Relaxed surfaces of Pd4Se (P-421c)

Miller indices refer to the conventional cell with roughly a = 5.3 Å, c = 5.7 Å. A slab's termination, or an adsorbate's site, needn't be the most stable one. Unless it was free, the lattice is the bulk crystal's, which may come from another functional.

A (203) slab (56 Pd and 14 Se atoms), relaxed in r2SCAN with the first 28 atoms held:
70
Lattice="5.272 0 0 0 19.4859 0 0 0 25.6173" pbc="T T F"
Pd 0.683 2.373 10.779
Se 2.636 10.45 10.884
Pd 4.589 11.961 10.89
Pd 1.223 16.356 11.233
Pd 3.859 8.347 11.305
Pd 1.953 12.741 11.648
Se 0 14.252 11.654
Pd 3.319 2.844 11.759
Pd 4.049 5.582 11.975
Pd 1.413 7.238 12.103
Pd 0.683 9.976 12.318
Pd 4.589 0.079 12.43
Se 2.636 18.054 12.424
Pd 1.223 4.473 12.773
Pd 3.859 15.95 12.844
Pd 1.953 0.859 13.188
Se 0 2.37 13.194
Pd 3.319 10.447 13.299
Pd 4.049 13.185 13.515
Pd 1.413 14.842 13.642
Pd 0.683 17.58 13.858
Se 2.636 6.171 13.963
Pd 4.589 7.682 13.969
Pd 1.223 12.076 14.313
Pd 3.859 4.068 14.384
Pd 1.953 8.462 14.728
Se 0 9.973 14.733
Pd 3.319 18.051 14.839
Se 0.783 17.729 6.767
Se 2.779 14.534 7.795
Pd 1.906 0.049 7.939
Pd 4.732 16.119 8.12
Pd 4.498 18.846 8.148
Pd 5.156 2.007 8.26
Pd 3.871 12.507 8.41
Pd 2.115 16.847 8.576
Se 2.338 2.563 8.665
Pd 3.967 9.834 8.95
Pd 1.326 11.377 9.034
Pd 3.089 6.918 9.159
Pd 0.807 14.064 9.189
Pd 4.308 4.235 9.517
Pd 1.115 8.737 9.74
Pd 3.442 0.848 10.046
Pd 1.706 4.779 10.046
Se 0.045 6.533 9.959
Pd 3.357 14.759 10.205
Pd 4.034 17.545 10.481
Pd 1.152 19.003 10.513
Pd 3.788 1.42 15.104
Pd 1.398 2.878 15.137
Pd 0.721 5.664 15.413
Pd 0.806 0.089 15.572
Pd 4.342 15.644 15.571
Se 2.681 13.89 15.659
Pd 3.751 11.686 15.877
Pd 1.672 16.189 16.101
Pd 3.443 6.36 16.428
Pd 0.453 13.505 16.459
Pd 3.962 9.047 16.584
Pd 1.331 10.589 16.667
Pd 4.751 3.577 17.041
Se 4.974 17.861 16.952
Pd 1.235 7.916 17.208
Pd 2.52 18.417 17.357
Pd 1.862 1.577 17.469
Pd 2.096 4.305 17.497
Pd 4.542 0.888 17.679
Se 0.143 5.89 17.822
Se 3.419 2.694 18.85

A (210) slab (80 Pd and 20 Se atoms), relaxed in r2SCAN:
100
Lattice="11.3823 0 0 0 11.7885 0 0 0 26.0685" pbc="T T F"
Se 0.021 11.773 7.263
Pd 10.23 8.438 7.78
Pd 4.515 8.577 7.868
Se 8.373 3.372 8.128
Se 2.903 3.52 8.107
Pd 9.406 1.161 8.196
Pd 3.784 1.293 8.322
Pd 0.928 1.92 8.371
Pd 0.898 4.92 8.434
Pd 6.566 5.009 8.429
Pd 7.681 7.944 8.408
Pd 1.939 7.995 8.351
Pd 2.014 10.81 8.359
Pd 6.538 1.68 8.484
Pd 7.586 10.748 8.51
Pd 9.36 5.703 8.553
Pd 3.663 5.836 8.598
Pd 10.54 10.653 9.215
Pd 4.896 10.831 9.185
Se 11.34 6.987 9.298
Se 5.655 7.076 9.339
Pd 10.375 3.429 9.775
Pd 4.747 3.517 9.852
Pd 2.004 3.288 10.525
Pd 7.672 3.293 10.543
Pd 3.713 8.299 10.569
Pd 9.475 8.265 10.551
Se 2.915 10.593 10.638
Pd 0.956 0.372 10.697
Pd 0.885 8.972 10.698
Pd 6.519 9.006 10.734
Se 8.539 10.513 10.705
Pd 6.636 0.36 10.814
Pd 1.957 6.077 10.772
Pd 7.676 6.105 10.771
Pd 9.438 1.047 10.96
Pd 3.794 1.094 11.013
Pd 10.55 5.814 11.379
Pd 4.865 5.884 11.412
Se 0.037 2.4 11.77
Se 5.754 2.419 11.857
Pd 4.836 10.618 12.316
Pd 10.551 10.596 12.256
Pd 9.445 3.608 12.746
Pd 3.74 3.611 12.757
Pd 2.004 10.338 12.913
Pd 0.917 4.323 13.032
Se 2.903 5.899 13.034
Se 8.594 5.889 13.035
Pd 0.891 7.416 13.013
Pd 6.608 7.465 13.036
Pd 7.666 10.385 12.982
Pd 1.975 1.403 13.086
Pd 6.582 4.373 13.055
Pd 7.695 1.45 13.155
Pd 3.754 8.181 13.323
Pd 9.431 8.178 13.312
Pd 4.86 1.193 13.812
Pd 10.527 1.17 13.753
Se 0.063 9.37 14.212
Se 5.728 9.388 14.298
Pd 10.556 5.905 14.656
Pd 4.859 5.974 14.689
Pd 3.747 10.742 15.109
Pd 9.485 10.695 15.055
Pd 0.828 2.782 15.335
Pd 1.985 5.683 15.298
Pd 7.648 5.712 15.296
Pd 0.945 11.428 15.255
Se 8.606 1.195 15.43
Se 2.848 1.276 15.363
Pd 6.577 2.816 15.371
Pd 6.647 11.417 15.372
Pd 3.784 3.524 15.518
Pd 9.404 3.49 15.499
Pd 1.981 8.495 15.525
Pd 7.695 8.5 15.544
Pd 10.438 8.272 16.216
Pd 4.684 8.36 16.294
Se 11.346 4.713 16.73
Se 5.648 4.801 16.77
Pd 10.587 0.957 16.884
Pd 4.849 1.136 16.854
Pd 9.355 5.952 17.471
Pd 3.669 6.086 17.516
Pd 1.894 1.041 17.559
Pd 0.875 6.779 17.639
Pd 6.59 6.868 17.634
Pd 0.847 10.108 17.584
Pd 7.705 0.978 17.709
Pd 1.99 3.844 17.661
Pd 7.63 3.794 17.718
Pd 6.619 9.869 17.697
Pd 9.475 10.495 17.746
Se 2.681 8.417 17.94
Pd 3.715 10.627 17.873
Se 8.594 8.268 17.961
Pd 10.206 3.211 18.201
Pd 4.539 3.351 18.288
Se 5.712 0.016 18.805

A (102) slab (40 Pd and 10 Se atoms), relaxed in r2SCAN with the first 18 atoms held:
50
Lattice="5.272 0 0 0 11.9819 0 0 0 25.7673" pbc="T T F"
Pd 1.953 3.909 10.806
Pd 1.223 7.546 10.859
Se 0 5.406 11.006
Pd 0.683 1.08 11.115
Pd 3.319 1.422 12.148
Se 2.636 9.078 12.258
Pd 3.859 6.938 12.405
Pd 4.589 10.575 12.458
Pd 4.049 4.109 12.714
Pd 1.413 5.735 13.053
Pd 1.953 11.251 13.31
Pd 1.223 2.907 13.363
Se 0 0.767 13.51
Pd 0.683 8.423 13.619
Pd 3.319 8.764 14.652
Se 2.636 4.438 14.762
Pd 3.859 2.298 14.909
Pd 4.589 5.936 14.962
Se 2.606 6.1 7.114
Pd 3.764 4.081 7.637
Pd 3.935 1.358 7.712
Pd 4.487 7.646 7.66
Pd 3.15 10.513 7.732
Pd 1.216 2.902 8.006
Se 0.146 9.893 8.223
Pd 1.867 8.179 8.28
Pd 1.036 0.189 8.378
Pd 0.708 5.531 8.576
Se 2.577 1.726 9.639
Pd 3.311 6.047 9.651
Pd 4.571 3.17 10.026
Pd 3.833 11.66 10.046
Pd 4.059 8.841 10.177
Pd 1.354 10.309 10.448
Pd 3.99 11.517 15.319
Pd 1.423 1.003 15.59
Pd 1.935 6.675 15.741
Pd 1.197 10.166 15.721
Pd 0.675 3.798 16.117
Se 5.213 8.119 16.128
Pd 3.344 4.314 17.192
Pd 3.672 9.656 17.389
Pd 4.503 1.666 17.487
Se 2.782 11.933 17.544
Pd 3.852 6.942 17.762
Pd 0.514 11.313 18.035
Pd 1.851 2.199 18.107
Pd 1.128 5.764 18.13
Pd 1.299 8.487 18.055
Se 5.242 3.745 18.653

A (310) slab (56 Pd and 14 Se atoms), relaxed in r2SCAN with the first 26 atoms held:
70
Lattice="5.6911 0 0 0 16.6715 0 0 0 26.1709" pbc="T T F"
Pd 0.887 1.557 10.786
Pd 3.733 2.239 11.127
Pd 1.958 4.459 11.157
Pd 1.958 7.211 11.68
Pd 3.733 9.431 11.709
Pd 0.887 10.113 12.051
Pd 4.804 16.47 12.141
Se 0 3.334 12.252
Se 2.846 11.67 12.252
Pd 4.804 6.87 12.362
Pd 0.887 13.227 12.453
Pd 3.733 13.909 12.794
Pd 1.958 16.129 12.824
Pd 1.958 2.21 13.347
Pd 3.733 4.429 13.377
Pd 0.887 5.112 13.718
Pd 4.804 11.469 13.809
Se 2.846 6.669 13.919
Se 0 15.004 13.919
Pd 4.804 1.868 14.029
Pd 0.887 8.225 14.12
Pd 3.733 8.908 14.461
Pd 1.958 11.128 14.491
Pd 1.958 13.88 15.014
Pd 3.733 16.099 15.044
Pd 0.887 0.11 15.385
Se 2.82 10.096 7.279
Pd 4.52 15.059 7.462
Pd 0.847 11.484 7.639
Pd 3.669 12.299 7.884
Pd 1.93 14.477 7.904
Pd 1.915 0.543 8.367
Pd 3.643 2.78 8.526
Pd 0.77 3.325 8.787
Se 2.726 4.962 8.784
Se 5.655 13.438 8.806
Pd 4.667 9.83 8.857
Pd 4.845 0.457 9.06
Pd 0.813 6.394 9.243
Pd 1.907 9.43 9.442
Pd 3.643 7.183 9.481
Pd 1.915 12.215 10.062
Pd 3.699 14.443 10.111
Pd 0.84 15.152 10.395
Se 2.856 0.027 10.514
Pd 4.677 4.78 10.464
Se 5.654 8.316 10.505
Pd 4.824 11.925 10.704
Pd 4.853 6.332 15.46
Se 2.787 1.725 15.583
Se 0.032 9.988 15.703
Pd 4.7 13.552 15.716
Pd 0.941 3.319 15.864
Pd 3.949 3.864 16.001
Pd 1.971 5.93 16.066
Pd 3.664 11.049 16.646
Pd 1.899 8.715 16.714
Pd 0.844 11.923 16.931
Pd 4.683 1.366 17.096
Pd 4.603 8.43 17.14
Se 2.841 13.272 17.373
Pd 0.898 14.897 17.393
Pd 3.715 15.528 17.728
Pd 1.786 1.288 17.82
Pd 0.174 6.264 18.057
Pd 2.445 4.041 18.193
Pd 5.523 3.514 18.342
Pd 2.909 6.781 18.359
Se 5.669 16.619 18.793
Se 4.212 5.129 19.464

A (100) slab (48 Pd and 12 Se atoms), relaxed in r2SCAN:
60
Lattice="7.7578 0 0 0.5923 7.7351 0 0 0 30.096" pbc="T T F"
Se 3.845 0.068 7.187
Pd 5.803 3.593 7.999
Pd 2.189 7.208 7.954
Pd 3.096 1.993 8.455
Pd 7.412 5.846 8.533
Pd 5.7 0.878 8.551
Pd 1.999 4.572 8.732
Pd 0.383 2.425 9.028
Pd 4.683 6.221 9.018
Se 7.724 0.1 9.652
Se 4.138 3.909 9.673
Pd 2.382 0.245 10.511
Pd 6.6 4.145 10.532
Pd 4.854 1.902 10.997
Pd 1.253 5.769 11.071
Pd 6.446 6.923 11.15
Pd 2.274 3.016 11.193
Pd 7.588 1.48 11.723
Pd 4.032 5.351 11.701
Se 3.898 0.02 12.403
Se 0.328 3.869 12.428
Pd 5.678 3.571 13.117
Pd 2.086 7.465 13.116
Pd 3.215 2.05 13.633
Pd 7.376 5.913 13.625
Pd 5.792 0.841 13.828
Pd 2.222 4.718 13.816
Pd 0.5 2.377 14.364
Pd 4.66 6.256 14.351
Se 0.004 0.004 15.048
Se 4.196 3.887 15.048
Pd 2.408 0.317 15.732
Pd 6.593 4.169 15.745
Pd 4.874 1.855 16.28
Pd 1.281 5.711 16.268
Pd 2.29 3.049 16.463
Pd 6.459 6.903 16.471
Pd 7.602 1.51 16.98
Pd 3.994 5.389 16.979
Se 3.883 0.032 17.668
Se 0.317 3.885 17.693
Pd 5.643 3.612 18.395
Pd 2.055 7.453 18.373
Pd 3.181 2.037 18.903
Pd 7.394 5.898 18.946
Pd 5.848 0.809 19.025
Pd 2.267 4.695 19.099
Pd 0.427 2.357 19.585
Pd 4.637 6.265 19.564
Se 4.214 3.827 20.423
Se 0.69 7.694 20.444
Pd 2.447 0.196 21.068
Pd 6.561 4.194 21.078
Pd 4.711 1.645 21.364
Pd 1.31 5.616 21.545
Pd 2.223 2.935 21.641
Pd 6.395 6.944 21.563
Pd 7.354 1.632 22.142
Pd 4.025 5.512 22.097
Se 0.362 3.829 22.909

A (311) slab (56 Pd and 14 Se atoms), relaxed in r2SCAN with the first 27 atoms held:
70
Lattice="7.7578 0 0 2.9904 12.7443 0 0 0 25.1797" pbc="T T F"
Pd 9.362 7.633 10.697
Pd 2.274 1.012 10.81
Se 7.758 4.362 10.84
Pd 4.059 6.01 10.841
Pd 5.065 8.959 10.896
Pd 6.985 11.411 11.282
Pd 6.785 6.614 11.369
Se 7.462 8.973 11.64
Pd 6.572 0.29 11.94
Pd 4.259 11.411 12.085
Pd 5.78 4.112 12.297
Se 4.175 0.841 12.44
Pd 8.234 2.489 12.441
Pd 9.44 10.235 12.41
Pd 1.482 5.437 12.496
Pd 3.403 7.89 12.882
Pd 3.203 3.093 12.969
Se 3.879 5.452 13.24
Pd 5.98 9.514 13.54
Pd 8.434 7.89 13.684
Pd 2.197 0.591 13.896
Pd 5.857 6.714 14.01
Se 3.583 10.064 14.04
Pd 7.642 11.712 14.041
Pd 5.657 1.916 14.096
Pd 7.578 4.369 14.482
Pd 10.368 12.316 14.569
Pd 9.533 10.764 7.386
Pd 4.165 9.471 7.497
Se 7.165 11.442 7.563
Pd 0.398 0.346 7.728
Pd 5.906 2.03 7.714
Pd 1.36 3.146 7.904
Pd 9.383 8.013 7.866
Pd 3.175 0.92 8.18
Se 3.85 3.274 8.208
Pd 3.171 5.611 8.159
Pd 6.066 7.31 8.764
Pd 8.311 5.717 8.906
Se 3.697 7.796 9.104
Pd 5.254 11.246 9.133
Pd 5.795 4.528 9.179
Pd 7.582 9.589 9.184
Pd 8.579 12.51 9.289
Pd 7.533 2.154 9.818
Pd 2.628 10.076 9.87
Se 3.257 12.442 10.023
Pd 2.433 3.788 10.339
Pd 4.801 2.21 10.451
Se 8.058 1.943 14.883
Pd 2.364 6.04 15.047
Pd 4.835 4.334 15.3
Pd 9.259 9.873 15.398
Pd 4.115 8.217 15.616
Pd 2.281 3.198 15.658
Pd 5.128 11.156 15.7
Se 7.738 6.555 15.751
Pd 3.966 0.878 16.123
Pd 6.809 8.83 16.166
Se 7.438 11.199 16.552
Pd 6.488 2.46 16.736
Pd 1.186 0.749 16.773
Pd 5.665 6.342 16.997
Pd 9.384 7.75 17.123
Pd 9.48 12.377 17.067
Pd 8.18 4.636 17.155
Se 4.16 3.042 17.322
Pd 3.268 10.097 17.429
Pd 3.167 5.32 17.515
Se 3.881 7.716 18.051

A (201) slab (40 Pd and 10 Se atoms), relaxed in r2SCAN with the first 18 atoms held:
50
Lattice="5.272 0 0 0 12.5439 0 0 0 25.5373" pbc="T T F"
Pd 3.319 2.657 10.688
Pd 1.223 4.574 10.771
Se 2.636 6.638 10.975
Pd 1.413 11.818 11.222
Pd 4.049 10.312 11.924
Se 0 2.948 12.171
Pd 3.859 5.012 12.374
Pd 0.683 6.929 12.457
Pd 4.589 0.577 12.63
Pd 1.953 1.629 12.907
Pd 3.319 7.821 13.08
Pd 1.223 9.738 13.163
Se 2.636 11.802 13.367
Pd 1.413 4.438 13.614
Pd 4.049 2.933 14.316
Se 0 8.112 14.563
Pd 3.859 10.177 14.766
Pd 0.683 12.094 14.849
Se 5.193 5.228 7.362
Pd 4.094 12.427 7.375
Pd 3.877 7.318 7.794
Pd 0.759 9.13 7.847
Pd 4.57 2.896 8.037
Pd 1.873 3.874 8.169
Se 2.574 1.518 8.361
Pd 3.301 9.973 8.359
Pd 1.324 11.934 8.355
Pd 1.351 6.634 8.791
Pd 4.024 5.165 9.532
Se 5.233 10.41 9.728
Pd 3.832 12.487 10.032
Pd 0.752 1.726 10.063
Pd 4.608 7.984 10.315
Pd 1.913 9.007 10.538
Pd 4.549 5.744 14.999
Pd 1.973 6.767 15.222
Pd 3.388 0.481 15.474
Pd 1.196 2.264 15.506
Se 2.597 4.341 15.809
Pd 1.388 9.586 16.005
Pd 3.987 8.117 16.746
Se 5.21 0.689 17.177
Pd 3.96 2.817 17.182
Pd 0.665 4.778 17.179
Pd 4.509 10.876 17.368
Pd 1.934 11.854 17.5
Pd 3.395 5.62 17.69
Pd 1.241 7.432 17.743
Pd 1.458 2.324 18.162
Se 2.557 9.523 18.175

A (110) slab (24 Pd and 6 Se atoms), relaxed in r2SCAN with the first 10 atoms held:
30
Lattice="5.6911 0 0 0 7.4557 0 0 0 24.4976" pbc="T T F"
Pd 4.804 0.516 10.868
Pd 1.958 3.212 10.868
Pd 1.958 0.516 11.631
Pd 4.804 3.212 11.631
Pd 0.887 5.21 12.597
Pd 3.733 5.973 12.597
Se 0 0 13.113
Se 2.846 3.728 13.113
Pd 3.733 1.482 13.63
Pd 0.887 2.246 13.63
Pd 4.563 4.556 7.346
Pd 1.717 6.627 7.346
Pd 1.956 4.073 8.042
Pd 4.802 7.11 8.042
Pd 0.916 1.509 8.831
Pd 3.761 2.219 8.831
Se 2.789 0.003 9.318
Se 5.635 3.725 9.318
Pd 3.682 5.238 9.974
Pd 0.837 5.946 9.974
Pd 4.802 4.24 14.638
Pd 1.957 6.943 14.638
Pd 1.871 4.171 15.342
Pd 4.716 7.013 15.342
Pd 0.923 1.496 16.304
Pd 3.769 2.231 16.304
Se 2.849 0.035 16.972
Se 0.003 3.693 16.972
Pd 3.703 5.156 17.118
Pd 0.857 6.027 17.118

A (312) slab (64 Pd and 16 Se atoms), relaxed in r2SCAN with the first 30 atoms held:
80
Lattice="9.3796 0 0 -2.4733 11.7238 0 0 0 25.6189" pbc="T T F"
Pd 7.781 4.725 10.866
Pd 3.603 1.429 10.992
Pd 3.912 4.241 11.265
Pd 2.973 6.934 11.287
Pd 6.544 11.072 11.455
Se 1.237 1.25 11.809
Se 5.926 1.25 11.809
Pd 8.293 2.086 11.789
Pd 2.675 10.588 11.854
Pd 7.663 7.59 12.084
Pd 4.818 8.841 12.305
Pd 0.64 5.545 12.431
Pd 0.949 8.357 12.703
Pd 0.01 11.05 12.725
Pd 6.054 3.464 12.894
Se 2.963 5.367 13.247
Se 7.653 5.367 13.247
Pd 5.33 6.202 13.227
Pd 2.185 2.981 13.292
Pd 4.7 11.707 13.522
Pd 4.328 1.233 13.743
Pd 7.056 9.662 13.869
Pd 0.459 0.75 14.142
Pd -0.48 3.443 14.164
Pd 3.091 7.581 14.332
Pd -0.778 7.097 14.731
Se 0 9.483 14.685
Se 4.69 9.483 14.685
Pd 2.367 10.319 14.666
Pd 4.21 4.099 14.96
Se 7.687 0.555 7.429
Pd 3.706 10.322 7.413
Se 2.981 0.569 7.497
Pd -0.343 9.963 7.749
Pd 5.346 1.331 7.778
Pd 4.617 7.172 7.96
Pd 1.891 8.265 8.051
Pd 6.998 5.034 8.258
Pd 7.384 7.771 8.42
Pd 6.394 10.391 8.425
Pd 3.16 2.797 8.649
Se 4.607 4.804 8.706
Se -0.01 4.702 8.764
Pd 8.517 2.338 8.929
Pd 2.315 5.586 8.95
Pd 1.722 11.052 9.248
Pd 1.374 0.604 9.361
Pd 4.058 9.089 9.717
Pd 6.914 0.158 9.833
Pd 5.918 2.924 9.899
Pd 0.097 6.88 9.991
Pd 5.603 6.412 10.427
Se 1.655 8.822 10.367
Se 6.416 8.799 10.373
Pd -0.634 9.688 10.418
Pd 1.168 3.471 10.588
Pd 6.705 2.126 15.249
Pd 1.398 5.366 15.235
Pd 2.634 0.013 15.588
Pd 6.834 4.932 15.613
Pd 5.929 7.622 15.717
Pd 1.872 2.609 15.954
Se 4.322 1.895 16.122
Pd 5.79 11.082 16.194
Se 8.985 1.703 16.415
Pd 1.22 8.055 16.403
Pd -1.42 9.404 16.673
Pd 3.598 6.241 16.815
Pd 5.665 0.041 16.899
Pd 3.69 9.087 16.901
Pd -0.338 4.086 17.08
Pd -1.145 6.737 17.383
Pd 5.121 3.746 17.574
Pd 1.073 0.278 17.715
Se 1.211 5.967 17.712
Se 5.891 6.056 17.679
Pd 1.014 10.41 17.695
Pd 7.157 2.036 17.95
Pd 2.441 3.942 18.137
Pd 3.524 1.409 18.285

A (210) slab (40 Pd and 10 Se atoms), relaxed in r2SCAN with the first 15 atoms held:
50
Lattice="5.6911 0 0 0 11.7885 0 0 0 25.6779" pbc="T T F"
Pd 1.958 6.115 10.741
Pd 3.733 1.115 10.897
Pd 4.804 5.873 11.465
Se 0 2.358 11.855
Pd 4.804 10.631 12.246
Pd 3.733 3.601 12.814
Se 2.846 5.894 13.034
Pd 0.887 7.464 13.013
Pd 1.958 10.389 12.97
Pd 1.958 1.399 13.098
Pd 0.887 4.325 13.055
Pd 3.733 8.188 13.255
Pd 4.804 1.158 13.822
Se 0 9.431 14.213
Pd 4.804 5.915 14.604
Se 0.018 11.78 7.204
Pd 4.579 8.437 7.761
Pd 3.791 1.258 8.155
Se 2.846 3.512 8.181
Pd 1.961 8.003 8.349
Pd 0.932 1.903 8.382
Pd 0.871 4.969 8.419
Pd 1.919 10.813 8.391
Pd 3.687 5.816 8.563
Pd 4.784 10.686 9.155
Se 5.676 7.039 9.349
Pd 4.725 3.517 9.861
Pd 3.74 8.298 10.511
Pd 1.951 3.313 10.568
Pd 0.904 0.381 10.704
Pd 0.834 9.011 10.704
Se 2.823 10.568 10.687
Pd 3.748 10.735 15.051
Pd 1.88 5.724 15.293
Pd 0.935 11.448 15.311
Pd 0.805 2.765 15.373
Se 2.863 1.241 15.458
Pd 3.674 3.522 15.525
Pd 1.922 8.548 15.534
Pd 4.621 8.32 16.172
Se 5.575 4.758 16.739
Pd 4.859 0.918 16.929
Pd 3.584 6.067 17.447
Pd 1.9 1.04 17.636
Pd 0.743 6.87 17.603
Pd 0.659 10.074 17.601
Pd 1.89 3.84 17.687
Pd 3.516 10.54 17.706
Se 2.637 8.347 17.951
Pd 4.447 3.219 18.183
